Relaxed surfaces of RbTlS4 (P4/nbm)

Miller indices refer to the conventional cell with roughly a = 5.8 Å, c = 8.2 Å. A slab's termination, or an adsorbate's site, needn't be the most stable one. Unless it was free, the lattice is the bulk crystal's, which may come from another functional.

A (101) slab (6 Rb, 24 S and 6 Tl atoms), relaxed in r2SCAN+rVV10 with the first 20 atoms held:
36
Lattice="6.05 0 0 0 10.2463 0 0 0 32.0598" pbc="T T F"
Rb 4.537 3.995 12.368
Tl 1.512 9.118 12.368
S 3.826 0.712 12.833
S 0.801 6.332 13.196
S 5.249 10.118 13.981
S 2.224 5.492 14.344
Rb 1.512 2.209 14.809
Tl 4.537 7.332 14.809
S 2.224 9.172 15.274
S 5.249 4.546 15.638
S 0.801 8.332 16.422
S 3.826 3.706 16.786
Rb 4.537 0.423 17.251
Tl 1.512 5.546 17.251
S 3.826 7.386 17.715
S 0.801 2.76 18.079
S 5.249 6.546 18.863
S 2.224 1.92 19.227
Tl 4.537 3.76 19.692
Rb 1.512 8.883 19.692
S 4.269 5.394 7.962
S 0.551 2.839 8.884
S 4.946 7.136 8.898
S 4.628 3.633 8.972
Rb 1.584 5.815 10.062
Tl 5.128 0.173 10.36
S 1.162 2.533 10.815
S 4.426 7.203 10.875
S 4.888 0.098 21.245
S 1.624 5.674 21.185
Tl 0.922 2.458 21.7
Rb 4.466 7.063 21.997
S 1.422 9.245 23.088
S 1.104 5.742 23.162
S 5.499 10.039 23.175
S 1.781 7.484 24.098

A (103) slab (10 Rb, 40 S and 10 Tl atoms), relaxed in r2SCAN+rVV10 with the first 38 atoms held:
60
Lattice="6.05 0 0 0 19.945 0 0 0 32.1005" pbc="T T F"
S 5.249 3.684 12.273
S 0.801 12.107 12.302
S 3.826 2.39 12.863
Tl 4.537 6.519 12.915
Rb 1.512 16.492 12.915
S 3.826 10.649 12.967
S 0.801 0.932 13.527
S 5.249 9.354 13.557
S 2.224 19.582 14.117
Tl 1.512 3.767 14.169
S 2.224 7.896 14.221
Rb 4.537 13.739 14.169
S 0.801 6.602 14.811
S 5.249 18.124 14.781
Tl 4.537 1.014 15.423
Rb 1.512 10.986 15.423
S 3.826 16.829 15.371
S 3.826 5.143 15.475
S 0.801 15.371 16.036
S 5.249 3.849 16.065
S 2.224 14.077 16.625
S 2.224 2.391 16.729
Rb 4.537 8.234 16.677
Tl 1.512 18.206 16.677
S 0.801 1.096 17.319
S 5.249 12.618 17.29
Rb 1.512 5.481 17.932
S 3.826 11.324 17.879
Tl 4.537 15.453 17.932
S 3.826 19.583 17.984
S 0.801 9.866 18.544
S 5.249 18.289 18.573
S 2.224 8.571 19.134
Rb 4.537 2.728 19.186
Tl 1.512 12.701 19.186
S 2.224 16.83 19.238
S 5.249 7.113 19.798
S 0.801 15.536 19.828
S 4.984 19.658 8.091
S 0.556 18.374 8.71
S 4.892 1.299 9.263
Rb 1.781 2.391 10.271
S 1.299 19.044 10.415
S 2.928 14.351 10.477
S 4.282 15.583 11.3
Tl 1.584 9.222 11.583
Rb 4.371 19.015 11.614
S 2.205 13.48 12.301
S 3.778 5.853 20.425
Rb 1.536 0.033 20.537
Tl 4.551 9.958 20.517
S 0.601 4.58 21.047
S 2.029 3.181 21.326
Tl 1.519 7.308 21.798
S 4.598 0.886 21.87
Rb 4.733 17.423 21.957
Tl 4.417 3.61 23.017
S 1.729 17.999 23.141
S 4.076 0.336 23.803
S 2.053 19.863 23.881

A (102) slab (8 Rb, 32 S and 8 Tl atoms), relaxed in r2SCAN+rVV10 with the first 26 atoms held:
48
Lattice="6.05 0 0 0 14.6558 0 0 0 32.5724" pbc="T T F"
S 2.224 1.673 12.675
S 3.826 7.33 13.071
S 5.249 0.35 13.579
Tl 4.537 3.253 13.726
Rb 4.537 10.581 13.726
S 5.249 6.156 13.873
S 3.826 13.831 14.381
S 2.224 4.833 14.777
S 0.801 12.508 15.286
Tl 1.512 0.755 15.433
Rb 1.512 8.083 15.433
S 0.801 3.659 15.58
S 2.224 11.334 16.088
S 3.826 2.335 16.484
S 5.249 10.011 16.993
Rb 4.537 5.586 17.14
Tl 4.537 12.914 17.14
S 5.249 1.161 17.287
S 3.826 8.836 17.795
S 2.224 14.494 18.191
S 0.801 7.513 18.699
Rb 1.512 3.088 18.846
Tl 1.512 10.416 18.846
S 0.801 13.319 18.994
S 2.224 6.339 19.502
S 3.826 11.996 19.898
S 0.715 12.619 8.153
S 1.22 14.272 9.158
S 5.745 11.225 9.456
Rb 4.354 0.819 10.04
S 1.574 10.192 10.328
S 4.88 12.234 10.91
S 0.809 2.83 11.842
Tl 1.516 5.839 12.029
Rb 1.73 12.95 12.084
S 1.319 9.592 12.22
S 5.32 5.003 20.446
Rb 4.461 0.609 20.622
Tl 4.479 7.937 20.559
S 5.254 10.895 20.796
S 3.76 3.875 21.178
S 0.856 2.462 22.06
Tl 1.61 5.497 22.305
S 1.382 0.518 22.455
Rb 2.004 12.048 22.575
S 4.347 0.068 23.869
Tl 4.674 2.934 23.929
S 2.332 0.242 24.272
